Relaxed surfaces of Lu2ReAl3 (P63/mmc)

Miller indices refer to the conventional cell with roughly a = 5.5 Å, c = 8.6 Å. A slab's termination, or an adsorbate's site, needn't be the most stable one. Unless it was free, the lattice is the bulk crystal's, which may come from another functional.

A (10-10) slab (18 Al, 12 Lu and 6 Re atoms), relaxed in r2SCAN:
36
Lattice="5.3924 0 0 0 8.8259 0 0 0 27.6933" pbc="T T F"
Lu 0 4.838 7.726
Al 2.696 6.619 7.666
Lu 0 8.401 7.726
Al 1.385 2.206 8.357
Al 4.008 2.206 8.357
Re 2.696 0.001 9.165
Re 2.696 4.412 9.165
Al 1.376 6.619 9.944
Al 4.017 6.619 9.944
Al 2.696 2.206 10.672
Lu 0 0.455 10.759
Lu 0 3.958 10.759
Lu 2.696 4.867 12.289
Al 0 6.619 12.332
Lu 2.696 8.372 12.289
Al 1.321 2.206 13.084
Al 4.072 2.206 13.084
Re 0 0 13.847
Re 0 4.413 13.847
Al 1.321 6.619 14.609
Al 4.072 6.619 14.609
Lu 2.696 0.454 15.404
Al 0 2.206 15.362
Lu 2.696 3.959 15.404
Lu 0 4.868 16.934
Lu 0 8.371 16.934
Al 2.696 6.619 17.021
Al 1.376 2.206 17.749
Al 4.017 2.206 17.749
Re 2.696 4.414 18.528
Re 2.696 8.825 18.528
Al 1.385 6.619 19.336
Al 4.008 6.619 19.336
Lu 0 0.425 19.968
Al 2.696 2.206 20.027
Lu 0 3.988 19.968

A (21-30) slab (36 Al, 24 Lu and 12 Re atoms), relaxed in r2SCAN:
72
Lattice="8.8259 0 0 0 14.267 0 0 0 26.9395" pbc="T T F"
Al 6.619 10.814 7.849
Al 2.206 9.387 8.08
Lu 4.831 13.209 8.68
Lu 8.407 13.209 8.68
Al 2.206 11.787 8.857
Re 0.003 10.325 9.259
Re 4.41 10.325 9.259
Al 6.619 1.418 9.407
Al 6.619 8.816 9.414
Lu 0.432 7.389 9.639
Lu 3.981 7.389 9.639
Al 2.206 0.043 9.692
Lu 4.84 3.938 10.189
Lu 8.398 3.938 10.189
Al 6.619 11.226 10.442
Al 2.206 2.469 10.535
Al 2.206 9.849 10.662
Re 0.002 0.98 10.868
Re 4.411 0.98 10.868
Al 6.619 6.572 10.897
Al 2.206 5.119 11.141
Al 6.619 13.79 11.259
Lu 0.452 12.25 11.593
Lu 3.961 12.25 11.593
Al 6.619 2.017 11.953
Lu 4.87 9.218 12.054
Lu 8.369 9.218 12.054
Al 2.206 0.479 12.294
Re 0.002 6.082 12.35
Re 4.411 6.082 12.35
Al 2.206 7.635 12.254
Al 6.619 4.611 12.732
Lu 0.456 3.029 13.079
Lu 3.957 3.029 13.079
Al 6.619 11.761 13.13
Al 2.206 10.219 13.382
Al 6.619 7.105 13.558
Al 2.206 5.563 13.809
Lu 4.869 0.028 13.861
Lu 8.37 0.028 13.861
Al 2.206 12.714 14.207
Al 6.619 2.578 14.645
Re 4.415 11.242 14.59
Re 8.824 11.242 14.59
Al 6.619 9.689 14.685
Lu 0.457 8.106 14.885
Lu 3.956 8.106 14.885
Al 2.206 1.04 14.987
Lu 4.865 5.074 15.346
Lu 8.374 5.074 15.346
Al 2.206 3.535 15.681
Al 6.619 12.205 15.798
Al 2.206 10.752 16.043
Re 4.415 2.077 16.072
Re 8.824 2.077 16.072
Al 6.619 7.476 16.278
Al 6.619 0.589 16.405
Al 2.206 6.098 16.498
Lu 0.427 13.386 16.751
Lu 3.986 13.386 16.751
Al 6.619 3.015 17.248
Lu 4.844 9.936 17.301
Lu 8.394 9.936 17.301
Al 2.206 1.64 17.533
Al 2.206 8.508 17.525
Re 4.415 6.999 17.681
Re 8.823 6.999 17.681
Al 6.619 5.537 18.083
Lu 0.418 4.115 18.259
Lu 3.994 4.115 18.259
Al 6.619 7.937 18.859
Al 2.206 6.511 19.09

A (11-20) slab (24 Al, 16 Lu and 8 Re atoms), relaxed in r2SCAN:
48
Lattice="8.8259 0 0 0 9.34 0 0 0 25.9628" pbc="T T F"
Al 6.619 0.696 7.786
Al 2.206 8.644 7.786
Al 2.206 1.51 9.022
Lu 4.841 2.937 8.996
Lu 8.398 2.937 8.996
Lu 0.428 6.403 8.996
Lu 3.985 6.403 8.996
Al 6.619 7.83 9.022
Re 0 0 9.101
Re 4.413 0 9.101
Al 2.206 3.947 10.128
Al 6.619 5.393 10.128
Al 6.619 0.718 10.405
Al 2.206 8.622 10.405
Re 0 4.67 11.478
Re 4.413 4.67 11.478
Al 6.619 3.144 11.635
Al 2.206 6.196 11.635
Lu 0.454 1.536 11.684
Lu 3.959 1.536 11.684
Lu 4.867 7.804 11.684
Lu 8.372 7.804 11.684
Al 2.206 3.873 12.824
Al 6.619 5.467 12.824
Al 6.619 0.797 13.138
Al 2.206 8.543 13.138
Al 2.206 1.526 14.328
Lu 4.867 3.134 14.279
Lu 8.372 3.134 14.279
Lu 0.454 6.206 14.279
Lu 3.959 6.206 14.279
Al 6.619 7.814 14.328
Re 0 0 14.485
Re 4.413 0 14.485
Al 2.206 3.952 15.557
Al 6.619 5.388 15.557
Al 6.619 0.723 15.834
Al 2.206 8.617 15.834
Al 6.619 3.16 16.941
Re 0 4.67 16.862
Re 4.413 4.67 16.862
Al 2.206 6.18 16.941
Lu 0.428 1.733 16.967
Lu 3.985 1.733 16.967
Lu 4.841 7.607 16.967
Lu 8.398 7.607 16.967
Al 2.206 3.974 18.177
Al 6.619 5.366 18.177

A (20-21) slab (30 Al, 20 Lu and 10 Re atoms), relaxed in r2SCAN with the first 24 atoms held:
60
Lattice="5.3924 0 0 2.6962 18.259 0 0 0 26.5654" pbc="T T F"
Re 2.696 11.604 11.267
Lu 5.392 7.373 11.758
Lu 2.696 2.709 12.135
Al 2.696 9.082 12.173
Al 4.013 18.198 12.225
Al 6.772 18.198 12.225
Re 2.696 15.87 12.396
Al 5.392 4.399 12.619
Al 4.013 13.543 12.567
Al 6.772 13.543 12.567
Lu 5.392 10.772 12.658
Lu 2.696 6.108 13.034
Re 5.392 1.877 13.525
Lu 5.392 15.906 14.016
Lu 2.696 11.241 14.392
Al 2.696 17.614 14.431
Al 1.317 8.471 14.483
Al 4.075 8.471 14.483
Re 5.392 6.143 14.653
Al 1.317 3.816 14.824
Al 4.075 3.816 14.824
Lu 2.696 1.046 14.915
Al 5.392 12.932 14.876
Lu 2.696 14.64 15.291
Al 1.397 1.08 7.712
Al 3.996 1.08 7.712
Lu 5.392 3.847 7.706
Al 4.094 14.701 8.017
Al 6.69 14.701 8.017
Al 2.696 5.581 8.091
Re 5.392 16.984 8.15
Lu 2.696 11.942 8.358
Lu 5.392 7.305 8.584
Re 2.696 3.076 8.975
Lu 2.696 17.061 9.224
Al 2.696 0.564 9.94
Al 4.048 9.656 9.978
Al 6.737 9.656 9.978
Lu 5.392 12.47 10.005
Re 2.696 7.346 10.098
Al 1.378 5.013 10.307
Al 4.015 5.013 10.307
Lu 5.392 2.213 10.407
Al 2.696 14.143 10.354
Lu 5.392 15.886 10.767
Re 5.392 10.425 15.779
Lu 2.696 6.229 16.167
Al 4.092 17.013 16.643
Al 6.693 17.013 16.643
Lu 5.392 1.426 16.776
Al 5.392 7.934 16.76
Re 5.392 14.69 16.963
Lu 2.696 9.602 17.109
Al 4.073 12.345 17.131
Al 6.712 12.345 17.131
Al 2.696 3.264 17.259
Lu 5.392 4.937 17.329
Re 2.696 0.705 17.744
Lu 2.696 14.765 18.405
Al 5.392 16.573 18.815
